Relaxed surfaces of BeNi17Ge6 (P4/nmm)

Miller indices refer to the conventional cell with roughly a = 7.1 Å, c = 10.4 Å. A slab's termination, or an adsorbate's site, needn't be the most stable one. Unless it was free, the lattice is the bulk crystal's, which may come from another functional.

A (101) slab (4 Be, 24 Ge and 68 Ni atoms), relaxed in r2SCAN:
96
Lattice="7.0919 0 0 0 12.6291 0 0 0 26.7101" pbc="T T F"
Ni 0.002 5.809 7.206
Ge 5.291 9.538 7.736
Ni 0.011 3.479 7.843
Ni 0.004 1.03 8.105
Ni 5.321 7.197 8.071
Ni 1.771 7.116 8.161
Ge 1.88 4.772 8.407
Ge 5.226 4.778 8.39
Ni 6.938 11.073 8.529
Ni 3.647 11.173 8.773
Ni 0.017 8.629 8.963
Ni 3.525 8.653 9.017
Ni 1.75 2.401 9.056
Ni 5.348 2.437 9.059
Ge 1.714 12.506 9.208
Ge 5.39 0.012 9.345
Ni 3.587 6.153 9.406
Ni 7.062 6.121 9.479
Ni 3.54 3.753 9.878
Ni 1.765 10.163 9.92
Be 0.005 3.823 10.018
Ni 5.317 10.114 10.102
Ni 3.523 1.138 10.236
Ge 1.779 7.676 10.44
Ge 5.316 7.651 10.436
Ni 0.015 1.411 10.462
Ni 5.335 5.13 10.895
Ni 1.763 5.16 10.866
Ni 0.005 11.565 10.91
Be 3.546 11.543 10.962
Ge 1.847 2.736 11.423
Ge 5.255 2.735 11.417
Ni 0.025 9.092 11.418
Ni 3.513 9.192 11.442
Ni 1.808 0.27 11.798
Ni 5.288 0.282 11.819
Ni 0.002 6.627 11.874
Ni 3.548 6.664 11.868
Ni 0.017 4.153 12.329
Ni 3.537 4.229 12.38
Ge 1.723 10.528 12.402
Ge 5.369 10.53 12.477
Ni 3.554 1.753 12.809
Ni 7.09 1.757 12.852
Ni 1.779 8.092 12.884
Ni 5.316 8.103 12.857
Ni 3.547 11.932 13.307
Ge 1.776 5.661 13.355
Ge 5.322 5.658 13.355
Ni 0.001 12.017 13.403
Ni 5.325 3.227 13.827
Ni 1.77 3.216 13.853
Ni 0.008 9.566 13.901
Ni 3.544 9.563 13.858
Ge 1.823 0.789 14.234
Ge 5.269 0.791 14.308
Ni 7.083 7.09 14.33
Ni 3.563 7.166 14.381
Ni 0.002 4.655 14.843
Ni 3.548 4.693 14.836
Ni 1.742 11.038 14.891
Ni 5.354 11.05 14.913
Ni 7.059 2.127 15.268
Ni 3.571 2.227 15.293
Ge 1.709 8.584 15.294
Ge 5.392 8.584 15.287
Be 0 12.405 15.748
Ni 1.789 6.189 15.815
Ni 5.309 6.159 15.845
Ni 3.551 12.383 15.8
Ni 3.561 9.908 16.248
Ge 5.325 3.643 16.27
Ge 1.77 3.669 16.274
Ni 7.069 10.181 16.474
Ni 1.771 1.205 16.608
Be 3.551 7.497 16.692
Ni 5.311 1.156 16.79
Ni 7.086 7.566 16.833
Ni 3.517 5.198 17.231
Ni 0.041 5.166 17.305
Ge 1.845 11.307 17.365
Ge 5.26 11.442 17.502
Ni 3.563 2.691 17.747
Ni 7.071 2.667 17.693
Ni 1.802 8.882 17.651
Ni 5.296 8.918 17.654
Ni 0.101 0.147 17.937
Ni 3.392 0.246 18.181
Ge 1.68 6.541 18.321
Ge 5.426 6.547 18.303
Ni 5.317 4.204 18.549
Ni 1.775 4.122 18.64
Ni 3.55 10.29 18.605
Ni 3.557 7.841 18.867
Ge 1.745 1.781 18.975
Ni 3.548 5.51 19.504

A (101) slab (4 Be, 24 Ge and 68 Ni atoms), relaxed in r2SCAN:
96
Lattice="7.0919 0 0 0 12.6291 0 0 0 25.7163" pbc="T T F"
Ge 1.78 9.501 7.216
Ni 7.084 3.546 7.447
Ni 3.549 0.932 7.642
Ni 0.007 1.057 7.605
Ni 1.763 7.166 7.585
Ni 5.336 7.122 7.658
Ge 1.882 4.778 7.92
Ge 5.213 4.786 7.938
Ni 0.159 11.048 8.025
Ni 3.418 11.11 8.148
Ni 3.556 8.639 8.494
Ni 7.082 8.602 8.487
Ni 1.772 2.437 8.565
Ni 5.326 2.398 8.572
Ge 5.376 12.475 8.656
Ni 0.029 6.008 8.835
Ge 1.72 12.622 8.832
Ni 3.517 6.159 8.9
Ni 3.558 3.777 9.399
Ni 5.299 10.175 9.402
Be 7.088 3.826 9.576
Ni 1.79 10.116 9.598
Ni 3.548 1.287 9.93
Ge 1.762 7.639 9.916
Ge 5.316 7.67 9.915
Ni 7.085 1.413 9.97
Ni 1.757 5.139 10.412
Ni 5.333 5.168 10.388
Be 3.551 11.557 10.412
Ni 7.08 11.56 10.399
Ni 7.057 9.103 10.905
Ni 3.584 9.18 10.925
Ge 1.817 2.746 10.955
Ge 5.27 2.745 10.963
Ni 1.796 0.262 11.321
Ni 5.288 0.262 11.294
Ni 7.089 6.633 11.315
Ni 3.542 6.66 11.346
Ni 3.557 4.231 11.911
Ni 7.074 4.181 11.87
Ge 5.36 10.53 11.895
Ge 1.729 10.528 11.969
Ni 1.773 8.094 12.328
Ni 0.003 1.767 12.37
Ni 3.536 1.757 12.361
Ni 5.314 8.077 12.361
Ni 3.546 11.93 12.807
Ge 1.771 5.66 12.856
Ge 5.317 5.66 12.86
Ni 0 12.018 12.909
Ni 3.549 9.552 13.346
Ni 1.768 3.243 13.355
Ni 5.319 3.226 13.388
Ni 7.082 9.562 13.355
Ge 5.275 0.792 13.747
Ge 1.814 0.789 13.822
Ni 0.012 7.088 13.806
Ni 3.528 7.138 13.847
Ni 3.543 4.686 14.402
Ni 7.088 4.659 14.37
Ni 1.742 11.058 14.423
Ni 5.342 11.057 14.395
Ni 0.038 2.139 14.791
Ni 3.511 2.216 14.811
Ge 1.724 8.574 14.753
Ge 5.363 8.573 14.762
Ni 1.787 6.151 15.328
Ni 5.303 6.18 15.305
Be 0.005 12.391 15.304
Ni 3.534 12.388 15.318
Ni 3.54 9.906 15.746
Ge 1.77 3.649 15.801
Ge 5.308 3.68 15.8
Ni 0.003 10.033 15.787
Ni 5.336 1.203 16.119
Be 3.542 7.493 16.14
Ni 1.753 1.145 16.314
Ni 0.012 7.542 16.317
Ni 7.063 5.161 16.817
Ni 3.575 5.311 16.881
Ge 5.266 11.326 16.884
Ni 1.78 8.921 17.144
Ge 1.83 11.474 17.061
Ni 0.01 2.68 17.222
Ni 3.536 2.718 17.229
Ni 5.318 8.882 17.151
Ni 6.964 0.209 17.568
Ni 3.705 0.272 17.691
Ge 1.667 6.533 17.778
Ge 5.428 6.542 17.796
Ni 1.79 4.197 18.058
Ni 5.309 4.153 18.131
Ni 3.553 10.262 18.111
Ni 0.003 10.387 18.074
Ni 3.538 7.773 18.269
Ge 5.326 1.818 18.5

A (001) slab (2 Be, 12 Ge and 34 Ni atoms), relaxed in r2SCAN with the first 16 atoms held:
48
Lattice="7.0919 0 0 0 7.0919 0 0 0 22.7297" pbc="T T F"
Ni 0 1.796 10.406
Ni 1.75 3.546 10.406
Ni 5.342 3.546 10.406
Ni 0 5.296 10.406
Ni 1.796 0 10.56
Ni 5.296 0 10.56
Ni 3.546 1.75 10.56
Ni 3.546 5.342 10.56
Ni 0 0 12.211
Be 3.546 0 12.237
Ge 1.728 1.818 12.22
Ge 5.363 1.818 12.22
Ni 0 3.546 12.202
Ni 3.546 3.546 12.211
Ge 1.728 5.274 12.22
Ge 5.363 5.274 12.22
Ni 1.753 0 7.076
Ni 5.339 0 7.076
Ni 3.546 1.793 7.076
Ni 3.546 5.299 7.076
Ni 0 1.839 7.209
Ni 1.707 3.546 7.209
Ni 5.385 3.546 7.209
Ni 0 5.253 7.209
Ge 1.825 1.721 8.725
Ge 5.267 1.721 8.725
Ge 1.825 5.371 8.725
Ge 5.267 5.371 8.725
Ni 0 0 8.771
Ni 3.546 0 8.763
Be 0 3.546 8.779
Ni 3.546 3.546 8.771
Ni 1.797 0 13.896
Ni 5.295 0 13.896
Ni 3.546 1.749 13.896
Ni 3.546 5.343 13.896
Ni 0 1.768 13.996
Ni 1.778 3.546 13.996
Ni 5.314 3.546 13.996
Ni 0 5.323 13.996
Ni 0 0 15.692
Ni 3.546 0 15.662
Ge 1.79 1.756 15.693
Ge 5.302 1.756 15.693
Ni 0 3.546 15.72
Ni 3.546 3.546 15.692
Ge 1.79 5.336 15.693
Ge 5.302 5.336 15.693

A (100) slab (4 Be, 24 Ge and 68 Ni atoms), relaxed in r2SCAN with the first 48 atoms held:
96
Lattice="7.0919 0 0 0 10.4498 0 0 0 26.4354" pbc="T T F"
Ge 1.818 6.962 10.536
Ge 5.274 6.962 10.536
Ge 1.773 0 10.581
Ge 5.319 0 10.581
Ni 0 1.732 10.575
Ni 3.546 1.816 10.555
Ge 1.728 3.488 10.625
Ge 5.363 3.488 10.625
Ni 3.546 5.148 10.557
Ni 0 5.302 10.604
Ni 0 8.633 10.606
Ni 3.546 8.718 10.586
Ni 3.546 0 12.353
Ni 1.778 1.732 12.353
Ni 5.314 1.732 12.353
Ni 0 3.506 12.353
Ni 3.546 3.497 12.353
Ni 1.75 5.302 12.353
Ni 5.342 5.302 12.353
Be 0 6.979 12.353
Ni 3.546 6.952 12.353
Ni 1.747 8.633 12.353
Ni 5.345 8.633 12.353
Ni 0 10.418 12.353
Ge 1.773 0 14.126
Ge 5.319 0 14.126
Ni 0 1.732 14.132
Ge 1.728 3.488 14.082
Ge 5.363 3.488 14.082
Ni 3.546 5.148 14.15
Ni 0 5.302 14.103
Ni 0 8.633 14.101
Ni 3.546 8.718 14.121
Ni 3.546 1.816 14.152
Ge 1.818 6.962 14.171
Ge 5.274 6.962 14.171
Ni 0 0 15.899
Ni 3.546 0.032 15.899
Ni 1.799 1.816 15.899
Ni 5.293 1.816 15.899
Ni 0 3.497 15.899
Be 3.546 3.471 15.899
Ni 1.796 5.148 15.899
Ni 5.296 5.148 15.899
Ni 3.546 6.944 15.899
Ni 0 6.952 15.899
Ni 1.768 8.718 15.899
Ni 5.324 8.718 15.899
Ge 1.618 3.478 6.934
Ge 5.474 3.478 6.934
Ni 0 5.276 7.042
Ge 1.787 6.95 7.05
Ge 5.305 6.95 7.05
Ge 1.796 0.022 7.064
Ge 5.296 0.022 7.064
Ni 0 1.672 7.056
Ni 3.546 2.096 7.127
Ni 3.546 4.858 7.134
Ni 0 8.726 7.054
Ni 3.546 8.713 7.06
Ni 3.546 0.074 8.75
Ni 3.546 6.892 8.725
Ni 1.782 1.804 8.807
Ni 5.31 1.804 8.807
Ni 0 3.489 8.795
Ni 1.778 5.162 8.811
Ni 5.314 5.162 8.811
Ni 0 6.972 8.79
Ni 1.784 8.711 8.809
Ni 5.308 8.711 8.809
Ni 0 10.436 8.834
Be 3.546 3.478 8.876
Ni 3.546 1.853 17.635
Ni 3.546 5.131 17.639
Ge 1.824 6.953 17.624
Ge 5.268 6.953 17.624
Ni 0 1.745 17.652
Ni 0 5.288 17.658
Ni 0 8.631 17.658
Ni 3.546 8.706 17.662
Ge 1.779 10.444 17.699
Ge 5.313 10.444 17.699
Ge 1.73 3.505 17.783
Ge 5.362 3.505 17.783
Ni 1.787 1.72 19.346
Ni 5.305 1.72 19.346
Ni 3.546 6.937 19.349
Be 0 6.981 19.316
Ni 1.713 8.597 19.341
Ni 5.378 8.597 19.341
Ni 0 10.413 19.32
Ni 3.546 10.43 19.336
Ni 0 3.508 19.39
Ni 3.546 3.533 19.42
Ni 1.697 5.359 19.364
Ni 5.395 5.359 19.364
